Relaxed surfaces of YLaTeO6 (P212121)

Miller indices refer to the conventional cell with roughly a = 9.3 Å, b = 5.4 Å, c = 10.2 Å. A slab's termination, or an adsorbate's site, needn't be the most stable one. Unless it was free, the lattice is the bulk crystal's, which may come from another functional.

A (011) slab (12 La, 72 O, 12 Te and 12 Y atoms), relaxed in r2SCAN with the first 42 atoms held:
108
Lattice="9.293 0 0 0 11.5284 0 0 0 29.9032" pbc="T T F"
O 3.301 7.494 12.134
La 4.376 9.857 12.186
O 1.662 2.243 12.488
O 6.308 8.001 12.618
La 9.023 0.387 12.92
O 7.947 2.75 12.972
O 8.313 9.629 13.113
La 4.917 5.998 13.206
O 5.464 2.192 13.399
O 0.98 5.353 13.91
Y 1.356 7.818 13.877
O 2.796 9.638 13.963
Y 3.29 1.954 14.063
O 3.544 4.238 14.102
O 5.749 10.086 14.148
Te 7.075 8.709 14.274
O 6.497 4.64 14.373
O 8.475 7.397 14.443
Te 6.865 2.779 14.584
O 1.346 0.324 14.759
O 7.631 1.007 14.913
O 2.985 6.667 14.99
O 5.992 7.351 15.144
Te 2.218 4.895 15.319
O 3.829 0.277 15.461
O 1.851 3.035 15.53
Te 2.428 10.494 15.629
O 8.19 3.437 15.801
Y 7.937 5.72 15.841
O 1.103 9.117 15.755
O 7.442 9.565 15.94
O 5.627 2.322 15.994
Y 6.003 11.385 16.026
O 0.818 5.483 16.504
La 0.27 1.676 16.697
O 3.666 9.574 16.79
O 3.301 4.924 16.932
La 4.376 7.287 16.983
O 1.662 11.202 17.285
O 6.308 5.432 17.415
La 9.023 9.346 17.718
O 7.947 0.181 17.769
O 6.56 10.299 7.826
O 8.836 0.348 8.497
La 8.472 2.669 8.51
O 5.61 4.746 8.458
O 8.31 5.034 8.508
La 5.066 8.71 8.601
O 6.365 1.345 8.988
O 1.057 8.064 9.137
O 2.691 0.571 9.169
O 3.609 6.905 9.219
Y 1.189 10.387 9.275
Te 7.202 11.197 9.349
Y 3.716 4.714 9.532
O 6.612 7.233 9.461
Te 6.904 5.341 9.714
O 8.44 9.848 9.886
O 1.082 2.707 9.982
O 3.1 9.271 10.158
O 5.858 10.082 10.301
O 7.423 3.533 10.369
O 3.764 2.797 10.543
Te 2.244 7.5 10.469
O 1.944 5.61 10.67
Te 2.386 1.472 10.785
O 5.382 5.079 11.004
O 7.43 0.526 11.108
Y 8.002 8.168 11.142
Y 5.904 2.169 11.207
O 8.014 5.928 11.174
O 1.213 11.506 11.171
O 0.847 7.99 11.725
O 3.765 0.682 11.935
La 0.264 4.247 11.884
La 4.911 3.427 18.019
O 8.411 6.992 17.969
O 5.494 11.213 18.178
O 3.368 1.747 18.729
Y 1.258 5.506 18.696
O 5.859 7.697 18.732
O 2.784 7.149 18.795
Y 3.355 11.035 18.761
O 0.736 2.596 18.899
Te 7.033 6.202 19.118
O 6.591 2.064 19.233
Te 6.89 0.174 19.434
O 8.411 4.878 19.36
O 2.776 4.142 19.534
O 1.212 9.121 19.603
O 7.746 9.932 19.745
O 5.728 4.968 19.921
O 3.793 9.355 20.017
Te 2.257 2.334 20.189
O 1.965 0.442 20.443
Y 8.363 2.96 20.371
Te 2.556 8.006 20.554
Y 5.835 8.816 20.628
O 8.255 0.769 20.684
O 7.337 7.103 20.734
O 5.703 11.139 20.766
O 1.719 6.33 20.915
La 0.42 10.493 21.302
O 3.663 2.641 21.396
O 0.964 2.929 21.445
La 3.825 5.006 21.393
O 4.19 7.327 21.406
O 1.914 8.904 22.077

A (001) slab (8 La, 48 O, 8 Te and 8 Y atoms), relaxed in r2SCAN:
72
Lattice="5.4424 0 0 0 9.293 0 0 0 36.062" pbc="T T F"
O 0.831 3.305 7.728
O 0.356 6.591 8.445
O 5.432 0.825 9.05
La 4.549 4.996 8.978
Te 1.285 2.185 9.088
O 2.481 0.694 9.268
Y 1.226 8.041 9.673
O 2.734 3.184 9.85
O 2.831 6.464 10.322
O 0.169 3.001 10.43
Y 4.044 1.269 10.859
O 4.916 8.424 10.884
O 5.164 5.772 11.223
Te 3.902 7.122 11.819
La 1.581 4.391 11.949
O 2.591 8.575 11.951
O 3.251 2.766 12.494
O 5.114 1.111 12.904
O 2.917 5.997 13.024
O 4.958 7.417 13.398
O 0.304 3.662 13.807
La 1.25 8.964 13.961
Te 4.291 2.409 14.051
O 2.879 1.32 14.821
Y 4.17 6.024 15.03
O 3.474 3.844 15.057
O 5.396 1.672 15.478
O 2.662 7.645 15.539
O 0.751 5.466 15.853
Y 1.479 3.298 15.952
O 0.123 7.942 16.127
La 3.926 0.263 16.942
Te 1.523 6.866 16.931
O 2.978 5.617 17.182
O 2.272 1.863 17.592
O 0.43 3.543 17.979
O 2.291 8.189 18.083
O 0.449 6.509 18.47
O 5.186 0.97 18.88
Te 1.199 2.22 19.131
La 4.237 4.91 19.12
O 2.598 3.295 19.935
Y 1.242 7.945 20.11
O 1.97 0.819 20.209
O 0.059 2.998 20.523
O 2.768 6.318 20.584
Y 3.993 1.378 21.032
O 4.69 8.49 21.005
O 5.284 5.967 21.242
Te 3.873 7.056 22.012
La 1.471 4.318 22.101
O 2.418 8.309 22.255
O 3.206 2.77 22.664
O 5.246 1.35 23.039
O 3.05 5.757 23.158
O 4.913 7.413 23.568
O 0.13 3.929 24.111
La 1.14 9.037 24.113
Te 4.261 2.475 24.243
O 3 1.126 24.839
O 3.247 3.778 25.178
Y 4.12 5.916 25.203
O 2.553 7.647 25.632
O 5.333 1.818 25.74
O 5.43 7.831 26.212
Y 1.495 3.394 26.389
O 0.24 5.34 26.794
O 2.731 5.472 27.013
Te 1.436 6.832 26.974
La 3.615 0.35 27.084
O 2.365 1.944 27.617
O 1.89 7.952 28.335

A (102) slab (12 La, 72 O, 12 Te and 12 Y atoms), relaxed in r2SCAN:
108
Lattice="5.4424 0 0 0 21.1831 0 0 0 30.0286" pbc="T T F"
O 5.277 3.134 7.939
Y 4.483 1.463 8.826
O 0.202 6.601 9.041
O 0.854 0.302 9.08
La 1.089 4.334 9.216
O 2.553 11.585 9.151
O 3.211 7.766 9.355
La 1.318 9.046 9.514
O 5.252 15.535 9.646
O 0.619 18.304 9.585
O 5.229 10.954 9.679
Y 1.068 13.145 9.72
O 2.681 2.399 9.834
O 2.231 15.16 9.979
O 3.315 5.071 10.124
Te 1.122 16.71 10.308
O 3.242 21.041 10.314
Te 4.313 6.672 10.405
O 4.504 13.239 10.508
Te 1.665 0.935 10.645
O 0.16 2.276 10.665
Te 3.698 11.51 10.701
O 0.022 8.055 11.232
O 2.777 9.893 11.188
O 2.637 17.311 11.343
O 0.044 5.368 11.419
La 4.366 19.351 11.43
O 2.231 12.621 11.537
Y 3.916 15.184 11.471
O 0.674 20.9 11.768
O 0.064 16.855 11.898
La 3.93 3.417 12.016
O 3.281 7.049 12.028
O 2.35 1.568 12.322
O 4.658 11.161 12.342
Y 1.326 6.505 12.844
Y 3.985 9.047 12.947
O 5.144 14.141 13.168
O 2.247 4.409 13.409
O 2.912 19.825 13.427
La 1.055 12.168 13.607
O 3.089 15.613 13.55
O 0.476 8.351 13.78
Y 1.351 0.263 13.917
La 1.465 17.32 13.892
O 5.391 19.193 13.879
O 5.192 2.985 14.108
O 2.589 10.264 14.313
O 0.41 5.586 14.678
O 2.766 7.68 14.715
Te 4.173 14.593 14.748
O 2.911 13.144 14.771
O 4.757 0.313 14.913
Te 1.24 3.868 14.954
O 2.036 2.125 15.116
Te 3.961 19.753 15.074
Te 1.451 9.028 15.28
O 0.19 10.477 15.258
O 0.045 15.942 15.313
O 3.131 18.035 15.35
O 5.311 13.357 15.716
O 2.471 20.637 15.921
Y 4.072 2.175 16.112
O 2.67 4.428 16.149
La 4.186 6.301 16.137
O 3.198 15.27 16.249
La 3.776 11.453 16.421
O 0.367 8.008 16.478
O 0.191 3.796 16.602
O 4.968 19.212 16.62
O 2.423 9.48 16.861
Y 1.264 14.574 17.082
Y 4.047 17.116 17.185
O 5.071 0.87 17.707
O 1.937 12.46 17.687
O 0.56 16.572 18
La 1.209 20.204 18.013
O 2.786 6.766 18.13
O 3.396 2.721 18.26
O 4.952 11 18.492
La 1.644 4.27 18.598
Y 1.195 8.437 18.558
O 2.765 18.253 18.609
O 5.358 6.31 18.685
O 0.056 13.728 18.84
O 2.743 15.566 18.797
Te 0.977 12.111 19.328
O 2.882 0.162 19.364
Te 4.386 1.503 19.384
O 1.783 10.382 19.52
Te 1.592 16.949 19.624
O 0.521 2.58 19.715
Te 3.843 6.911 19.72
O 0.594 18.55 19.905
O 4.952 8.461 20.05
O 5.402 0.039 20.195
Y 3.789 10.476 20.309
O 2.507 12.668 20.349
O 3.341 5.318 20.444
O 2.531 8.086 20.383
La 4.039 14.575 20.514
O 0.49 15.855 20.674
La 3.81 19.287 20.813
O 3.575 2.136 20.948
O 5.274 12.036 20.878
O 2.923 17.02 20.988
Y 1.762 0.975 21.203
O 2.556 20.487 22.089
